Relaxed structures from a DFT study of randomly placed V atoms on Si sites in VSi2 (P6222); 12.2 per 100 lattice sites, or 18% of the Si sites

They can include metastable forms, forms that only their symmetry keeps from distorting, and reference structures, such as a clean host or a free molecule. Many lattices were held, and may come from another functional. Learned potentials proposed many of the starting structures, and made any amorphous part.

A periodic cell (103 Si and 86 V atoms), relaxed in PBEsol with the lattice free:
189
Lattice="-11.2944 3.907 -0.0143 2.2493 3.9238 -12.8732 -6.7849 -11.722 -6.4284" pbc="T T T"
V -10.188 -5.864 -18.271
Si -12.512 -4.48 -18.327
V -5.698 -5.816 -18.184
Si -7.923 -4.523 -18.23
Si -14.765 -3.264 -18.207
Si -11.321 -4.993 -16.207
V -6.816 -7.821 -16.082
Si -4.589 -6.594 -16.082
Si -9.102 -6.518 -16.083
Si -6.82 -5.152 -16.07
V -13.632 -3.931 -16.135
V -9.018 -3.857 -16.092
V -4.534 -3.933 -16.091
Si -6.781 -2.562 -16.094
Si -2.311 -2.585 -16.08
Si -13.593 -1.323 -16.06
V -8.996 -1.346 -16.086
Si -4.518 -1.265 -16.099
V -11.344 0.097 -16.09
V -11.307 -2.38 -16.047
V -8.017 -5.814 -13.971
V -12.453 -5.73 -14.045
Si -14.777 -4.503 -14.018
Si -5.731 -4.49 -13.961
Si -10.29 -4.391 -14.022
V -5.632 -1.934 -13.956
V -3.287 -0.703 -13.956
Si -10.12 0.655 -13.953
V -3.362 1.94 -13.951
V -12.419 1.954 -13.968
V -7.89 1.97 -13.983
Si -10.206 3.305 -13.97
Si -5.693 3.278 -13.956
Si -7.913 4.582 -14.001
Si -8.029 -8.419 -13.927
Si -5.747 -7.168 -13.935
Si -10.318 -7.123 -13.939
V -3.496 -5.793 -13.935
V -12.623 -3.174 -13.947
V -7.982 -3.193 -13.948
Si -3.396 -3.248 -13.93
Si -12.427 -0.673 -13.936
Si -7.879 -0.655 -13.928
Si -5.572 0.63 -13.946
Si -1.152 0.681 -13.95
V -10.142 -1.876 -13.845
V -12.299 -7.046 -11.921
V -14.759 -5.807 -11.883
V -10.145 -5.77 -11.85
Si -12.446 -4.534 -11.87
V -10.185 1.995 -11.871
V -10.195 -8.477 -11.836
V -7.802 -7.124 -11.784
V -5.612 -5.81 -11.85
Si -7.891 -4.555 -11.801
Si -3.378 -4.545 -11.763
Si -10.16 -3.252 -11.757
Si -14.652 -3.242 -11.836
Si -5.683 -3.219 -11.805
V -12.366 -1.894 -11.753
V -3.401 -1.949 -11.792
Si -5.608 -0.632 -11.826
Si -1.155 -0.631 -11.807
Si -3.416 0.615 -11.765
Si -12.467 0.658 -11.806
Si -7.902 0.677 -11.847
V -5.636 1.981 -11.847
Si -7.914 3.248 -11.839
Si -3.357 3.267 -11.84
Si 1.088 3.271 -11.832
Si -10.198 4.587 -11.802
Si -5.701 4.56 -11.829
Si -1.16 4.571 -11.753
V -7.933 5.875 -11.845
Si -5.627 -8.392 -11.708
V -7.926 -1.943 -11.746
Si -10.12 -0.551 -11.735
V -1.166 1.946 -11.737
Si -13.562 -6.454 -9.812
V -8.971 -9.211 -9.67
Si -9.114 -6.611 -9.728
Si -6.797 -5.262 -9.669
V -11.309 -5.196 -9.743
V -13.552 -3.884 -9.686
V -4.519 -1.337 -9.652
V -11.322 0.028 -9.67
V -6.792 -0.005 -9.711
Si -4.57 1.325 -9.679
V -9.059 1.384 -9.709
Si -11.292 2.626 -9.676
Si -6.798 2.611 -9.705
Si -2.284 2.664 -9.652
V -9.053 3.901 -9.687
V -4.545 3.968 -9.749
Si -6.791 5.189 -9.695
V -9.065 6.394 -9.705
Si -6.759 -10.417 -9.621
V -11.367 -7.806 -9.631
V -6.836 -7.849 -9.579
V -4.507 -6.542 -9.634
V -15.811 -5.318 -9.637
V -9.027 -3.914 -9.592
V -4.533 -3.886 -9.65
Si -11.329 -2.589 -9.592
Si -6.766 -2.623 -9.631
Si -2.265 -2.603 -9.615
Si -13.594 -1.282 -9.624
Si -9.042 -1.254 -9.617
V -2.252 0 -9.619
Si -0.013 1.293 -9.618
V -14.626 -7.096 -7.601
V -3.406 1.933 -7.557
V -5.598 3.183 -7.554
Si -12.463 -8.461 -7.487
Si -7.952 -8.47 -7.452
Si -10.187 -7.191 -7.546
Si -5.642 -7.196 -7.483
V -12.428 -5.856 -7.544
V -7.923 -5.874 -7.494
Si -10.199 -4.572 -7.519
Si -5.65 -4.606 -7.519
Si -14.695 -4.548 -7.541
Si -7.874 -3.3 -7.496
Si -3.338 -3.279 -7.487
V -14.668 -1.97 -7.472
V -10.145 -1.989 -7.467
V -5.648 -1.972 -7.47
V -12.293 -0.744 -7.494
Si -3.405 -0.662 -7.488
Si -7.904 -0.644 -7.534
Si -10.129 0.648 -7.512
Si -5.662 0.605 -7.523
Si -1.108 0.614 -7.511
V -12.386 1.932 -7.466
V -7.856 1.939 -7.543
V 1.116 1.988 -7.486
Si -10.097 3.235 -7.518
Si -7.814 4.588 -7.535
V -10.179 -9.798 -7.432
V -16.943 -5.895 -7.416
Si -12.413 -3.297 -7.443
V -14.749 -5.865 -5.357
V -10.168 -5.887 -5.396
V -5.652 -5.863 -5.358
Si -7.879 -4.562 -5.364
Si -3.346 -4.553 -5.374
Si -14.736 -3.279 -5.369
Si -5.672 -3.285 -5.375
V -7.909 -1.977 -5.386
V -3.398 -1.94 -5.359
Si -10.187 -0.652 -5.373
Si -1.067 -0.643 -5.361
Si -12.436 0.626 -5.366
V -7.889 0.621 -5.352
Si -3.401 0.687 -5.358
V -1.088 1.957 -5.42
V -7.872 3.308 -5.394
Si -10.145 4.587 -5.378
Si -5.632 -8.44 -5.325
V -12.457 -7.187 -5.319
Si -7.945 -7.187 -5.35
Si -12.483 -4.676 -5.298
Si -10.219 -3.334 -5.33
V -12.436 -1.999 -5.278
Si -5.64 -0.643 -5.331
V -5.687 1.891 -5.328
V -10.148 1.978 -5.34
V -4.514 -3.902 -3.273
Si -9.013 -1.246 -3.257
V -2.233 -0.011 -3.264
V -9.003 -3.879 -3.208
Si -11.277 -2.642 -3.196
Si -6.75 -2.641 -3.221
Si -2.271 -2.594 -3.234
Si -4.494 -1.263 -3.207
Si -13.563 -1.25 -3.217
V -11.308 -0.035 -3.235
V -6.756 0.006 -3.168
Si -9.039 1.344 -3.226
Si -4.459 1.341 -3.186
Si -11.288 2.625 -3.22
Si -6.831 2.614 -3.216
V -9.046 3.909 -3.234
V -1.148 -1.965 -1.101
Si -5.602 0.616 -1.083
Si -1.15 0.658 -1.07
V -7.911 1.906 -1.077
V -10.124 3.269 -1.055
V -3.319 -0.697 -1.009

A periodic cell (103 Si and 86 V atoms), relaxed in PBEsol with the lattice free:
189
Lattice="-2.2736 3.9728 12.8943 11.2651 -3.9081 6.4083 6.7501 11.7583 0.0374" pbc="T T T"
V 1.188 0.702 1.047
V 3.377 1.973 1.084
Si 3.392 4.559 1.079
Si 5.649 8.496 1.123
V 5.658 5.874 1.172
Si 4.503 -1.285 3.227
Si 4.48 1.247 3.189
Si -0.016 1.251 3.206
Si 6.778 2.518 3.207
Si 2.217 2.593 3.212
V 4.5 3.886 3.197
Si 2.243 5.184 3.227
Si 9.051 6.558 3.212
V 6.768 7.821 3.247
Si 4.512 9.148 3.237
V 6.79 10.359 3.242
V 2.227 -0.029 3.289
Si 6.799 5.14 3.286
Si 4.542 6.516 3.289
Si 9.017 9.123 3.272
V 7.927 -2.016 5.34
Si 5.678 -0.678 5.325
Si 10.072 -0.611 5.326
V 5.596 1.907 5.296
Si 3.363 3.292 5.322
V 7.675 3.409 5.32
V 7.866 5.991 5.346
Si 3.417 0.635 5.39
V 7.792 0.681 5.375
V 1.141 1.999 5.382
V 10.088 1.985 5.392
Si 12.315 3.287 5.407
Si 10.022 4.533 5.358
Si 1.127 4.576 5.389
V 5.464 4.744 5.393
V 12.356 5.875 5.385
V 3.326 5.952 5.38
Si 10.098 7.221 5.356
Si 14.617 7.199 5.392
Si 5.629 7.274 5.437
Si 3.363 8.547 5.387
Si 7.881 8.549 5.397
Si 12.43 8.473 5.352
V 10.162 9.817 5.402
V 5.591 9.851 5.401
Si 7.789 11.163 5.435
Si 5.582 12.479 5.361
V 10.163 -1.937 7.433
Si 5.729 3.262 7.396
Si 7.828 -0.681 7.478
Si 12.407 -0.636 7.467
Si 10.091 0.621 7.54
V 5.689 0.664 7.471
V 7.915 1.929 7.538
V 3.4 1.985 7.489
V 12.372 1.952 7.525
Si 1.172 3.292 7.495
Si 10.11 3.288 7.521
Si 14.69 3.284 7.544
Si 3.421 4.589 7.473
V 7.915 4.646 7.511
Si 12.401 4.578 7.519
V 1.121 5.919 7.498
V 10.19 5.887 7.478
V 14.681 5.885 7.465
Si 12.436 7.186 7.488
Si 17.01 7.193 7.47
Si 3.403 7.256 7.547
Si 10.062 8.445 7.497
V 7.89 9.833 7.506
V 12.347 9.757 7.495
V 5.471 11.17 7.544
V 5.549 13.732 7.539
V 5.592 5.97 7.57
V 7.767 7.204 7.608
Si 14.651 8.488 7.552
Si 5.641 8.623 7.601
V 3.334 9.817 7.589
Si 10.18 11.12 7.551
Si 7.833 12.41 7.594
V 9.039 -1.39 9.563
V 6.76 0.021 9.631
Si 4.537 1.293 9.634
V 2.265 2.469 9.643
Si 6.763 2.711 9.599
V 0.011 3.92 9.577
V 4.508 3.945 9.605
Si 2.237 5.139 9.62
Si 6.828 5.367 9.64
V 9.089 6.409 9.623
V 11.288 7.812 9.606
V 15.779 7.785 9.648
V 2.245 7.858 9.648
Si 8.955 9.028 9.625
V 11.25 -0.02 9.693
Si 8.997 1.229 9.73
Si 11.254 2.646 9.652
V 9.036 3.909 9.695
V 13.52 3.919 9.66
Si 11.31 5.232 9.653
V 13.539 6.487 9.673
Si 4.469 6.589 9.746
Si 13.538 9.131 9.677
Si 4.52 9.244 9.734
V 6.793 10.449 9.696
Si 11.32 10.404 9.667
V 9.002 11.693 9.744
V 4.488 11.817 9.728
Si 6.722 13.089 9.724
V 6.703 7.915 9.772
V 5.579 2.158 11.741
V 5.51 4.761 11.727
Si 10 -0.582 11.785
V 10.091 2.041 11.809
V -1.077 3.222 11.813
Si 12.33 3.331 11.792
Si 3.334 3.399 11.773
Si 7.776 3.425 11.799
Si 1.039 4.615 11.784
Si 10.11 4.664 11.781
V 12.381 5.937 11.827
V 3.262 5.964 11.835
V 7.848 6.001 11.83
Si 1.052 7.273 11.792
Si 10.155 7.277 11.79
V 3.218 8.607 11.838
V 12.333 8.558 11.8
V 10.107 9.868 11.789
V 14.546 9.916 11.794
Si 7.704 0.75 11.861
Si 14.569 7.25 11.866
Si 5.507 7.291 11.895
Si 7.876 8.572 11.851
V 5.582 9.865 11.899
Si 3.347 11.14 11.906
Si 7.852 11.16 11.902
V 12.257 11.268 11.869
Si 5.635 12.42 11.86
Si 10.093 12.599 11.857
V 7.887 13.763 11.898
Si 10.094 0.682 13.894
V 5.781 0.848 13.929
Si 10.162 3.347 13.919
Si 5.639 3.397 13.886
Si 3.359 4.618 13.94
Si 12.371 4.609 13.941
V 10.138 5.928 13.921
Si 14.554 8.56 13.944
V 3.335 2.062 13.992
V 7.921 2.124 13.953
Si 1.074 3.363 13.973
Si 7.87 4.699 13.969
V 5.645 5.937 13.982
V 12.356 7.179 14.002
Si 3.389 7.257 13.989
Si 7.94 7.289 13.971
Si 5.601 8.541 13.994
Si 10.187 8.515 13.988
V 12.387 9.826 14.049
V 7.937 9.87 14.003
Si 5.663 11.175 14.015
Si 10.284 11.229 13.972
V 14.547 11.153 13.985
Si 7.874 12.449 14.026
V 5.639 13.76 13.993
Si 11.282 2.691 16.034
Si 9.02 1.286 16.062
Si 6.697 2.683 16.085
V 9.011 3.933 16.08
V 4.485 3.951 16.058
Si 11.262 5.303 16.068
V 8.99 6.453 16.131
V 6.767 7.86 16.057
Si 9.003 9.095 16.139
Si 13.494 9.159 16.136
Si 15.743 10.504 16.115
V 9 11.803 16.13
Si 11.244 13.077 16.103
Si 6.731 5.284 16.161
Si 13.523 6.557 16.174
V 11.237 7.869 16.215
Si 11.233 10.524 16.16
V 13.486 11.802 16.194
Si 7.987 0.695 18.25
V 10.106 2.096 18.16
Si 10.083 4.676 18.235
V 14.635 9.812 18.238
V 12.348 5.951 18.287
Si 12.392 8.526 18.293

A periodic cell (103 Si and 86 V atoms), relaxed in PBEsol with the lattice free:
189
Lattice="-4.5281 -0.0525 12.8475 11.3022 -3.9615 6.4336 6.7655 11.7446 -0.0586" pbc="T T T"
Si 1.13 0.66 1.043
V 5.579 5.867 1.012
Si 5.584 8.44 1.031
V 7.877 9.789 1.014
Si 3.356 4.484 1.126
Si 9.039 6.541 3.148
V 6.77 7.859 3.113
Si 9.019 9.14 3.136
Si 6.775 10.487 3.143
Si 4.501 -1.226 3.215
V 2.259 0.041 3.208
Si 0.026 1.31 3.216
Si 4.515 1.369 3.201
Si 6.76 2.649 3.224
Si 6.719 5.234 3.17
Si 2.238 5.255 3.241
Si 4.518 6.572 3.153
Si 4.507 9.139 3.203
V 6.755 0.011 3.264
V 2.241 2.647 3.289
V 4.509 3.915 3.269
V 10.292 4.507 5.225
Si 12.429 8.447 5.232
Si 10.154 -0.701 5.348
Si -1.157 0.616 5.341
Si 7.958 0.59 5.343
Si 3.402 0.679 5.342
V 10.192 1.851 5.287
Si 8.016 3.278 5.321
V 3.483 5.848 5.311
V 7.935 5.858 5.281
V 12.41 5.896 5.253
V 5.735 7.089 5.296
Si 14.666 7.084 5.301
Si 10.165 7.168 5.269
Si 3.418 8.449 5.301
Si 7.908 8.46 5.275
V 5.666 9.775 5.301
V 10.144 9.796 5.277
V 7.924 -1.969 5.373
Si 1.104 -0.632 5.352
Si 5.621 -0.645 5.365
V 1.087 1.945 5.419
V 5.719 1.932 5.369
V 12.499 3.09 5.442
Si 3.439 3.239 5.425
Si 1.166 4.505 5.357
Si 5.711 4.512 5.401
V 7.914 1.926 7.448
V 10.228 3.183 7.436
Si 8.014 4.544 7.447
V 12.505 4.635 7.411
V 10.139 5.92 7.432
V 3.386 7.137 7.432
Si 7.896 7.177 7.418
V 12.382 7.238 7.439
Si 5.627 8.429 7.422
Si 14.65 8.43 7.405
Si 10.135 8.454 7.429
V 3.398 9.764 7.415
V 7.903 9.786 7.416
Si 5.628 11.077 7.436
V 5.636 -1.978 7.454
V 10.137 -2.022 7.5
Si 7.942 -0.664 7.511
Si 12.437 -0.736 7.488
Si 3.413 -0.644 7.474
Si 1.099 0.62 7.503
Si 10.174 0.614 7.46
Si 5.66 0.658 7.515
V 12.437 1.837 7.539
V -1.149 1.946 7.5
V 3.394 1.919 7.5
Si 14.627 3.227 7.461
Si 1.184 3.276 7.504
V 5.706 5.819 7.528
V 14.743 5.844 7.463
V 1.13 5.864 7.497
Si 16.981 7.15 7.453
Si 5.686 3.232 7.563
V 3.486 4.568 7.554
Si 11.248 5.179 9.513
Si 13.49 6.408 9.5
V 15.825 7.829 9.51
Si 8.995 9.03 9.528
Si 6.758 -2.736 9.635
Si 4.49 -1.307 9.615
V -2.27 -0.078 9.643
V 11.299 -0.073 9.615
V 2.255 -0.044 9.606
Si -0.031 1.228 9.605
V 9.097 1.3 9.599
Si 2.262 2.605 9.603
V -0.03 3.833 9.628
V 9.032 3.836 9.625
V 13.516 3.825 9.608
Si 6.797 5.038 9.631
Si 2.239 5.189 9.64
Si 4.48 6.391 9.607
V 8.991 6.403 9.603
V 6.743 7.751 9.562
V 11.252 7.799 9.61
Si 4.474 9.017 9.554
Si 6.758 10.409 9.557
Si 9.042 -1.313 9.651
V 6.74 -0.116 9.661
Si 4.514 1.236 9.68
V 6.8 2.396 9.701
Si 11.264 2.594 9.688
V 4.523 3.815 9.709
V 2.27 7.69 9.667
V 3.374 -2.048 11.697
Si 1.136 -0.708 11.749
Si -1.112 0.553 11.741
V 1.104 1.897 11.699
Si 1.115 4.528 11.734
V 10.197 4.494 11.738
V 7.919 5.795 11.728
V 12.483 5.796 11.697
Si 1.07 7.133 11.725
Si 5.604 7.121 11.701
Si 10.204 7.07 11.718
V 14.673 7.082 11.652
Si 7.929 8.369 11.671
V 5.653 9.718 11.698
Si 3.347 11.031 11.698
V 7.907 -2.024 11.789
Si 5.575 -0.729 11.809
Si 10.115 -0.677 11.793
Si 3.372 0.549 11.781
Si 7.887 0.628 11.751
V 10.203 1.846 11.809
Si 7.987 3.145 11.766
V 12.567 3.123 11.788
Si -1.135 3.194 11.765
Si 3.314 3.199 11.8
Si 5.716 4.45 11.78
V 3.405 5.802 11.778
Si 3.383 8.435 11.754
Si 12.443 8.382 11.751
V 5.595 1.879 11.87
V 5.576 5.826 13.848
Si 7.819 7.098 13.812
Si 5.573 8.424 13.817
Si 10.16 8.387 13.841
V 7.851 9.723 13.834
Si 7.846 -3.405 13.927
V 5.608 -2.032 13.932
V 3.225 -0.845 13.915
Si -1.118 -0.688 13.898
Si 7.918 -0.707 13.92
Si 5.544 0.52 13.939
Si 1.127 0.612 13.899
V -1.128 1.871 13.856
V 3.343 1.884 13.916
V 7.864 1.87 13.932
V 1.05 3.168 13.882
Si 5.663 3.221 13.928
Si 10.164 3.245 13.938
Si 3.3 4.493 13.885
V 7.945 4.538 13.853
V 10.102 5.82 13.866
Si 3.378 7.134 13.868
V 12.362 7.064 13.905
Si 10.153 0.621 13.977
Si 12.471 4.549 13.958
Si 6.785 5.26 15.944
V 6.728 7.854 15.94
Si 6.733 -2.841 16.04
V 6.76 -0.081 16.044
Si 4.475 1.205 16.019
V 11.269 2.428 16.047
V 4.471 3.872 15.959
V 13.499 6.261 15.995
V 8.966 6.609 15.951
Si 9.031 9.173 15.996
Si 8.997 -1.363 16.058
Si 4.504 -1.34 16.069
Si 8.989 1.275 16.106
Si 6.745 2.658 16.081
V 8.962 3.878 16.059
V 11.257 5.177 16.075
V 11.234 7.809 16.083
Si 5.683 -3.384 18.229
V 7.906 -2.066 18.172
Si 7.932 0.492 18.204
V 10.171 1.796 18.24
Si 10.06 4.452 18.178
V 12.392 5.766 18.226
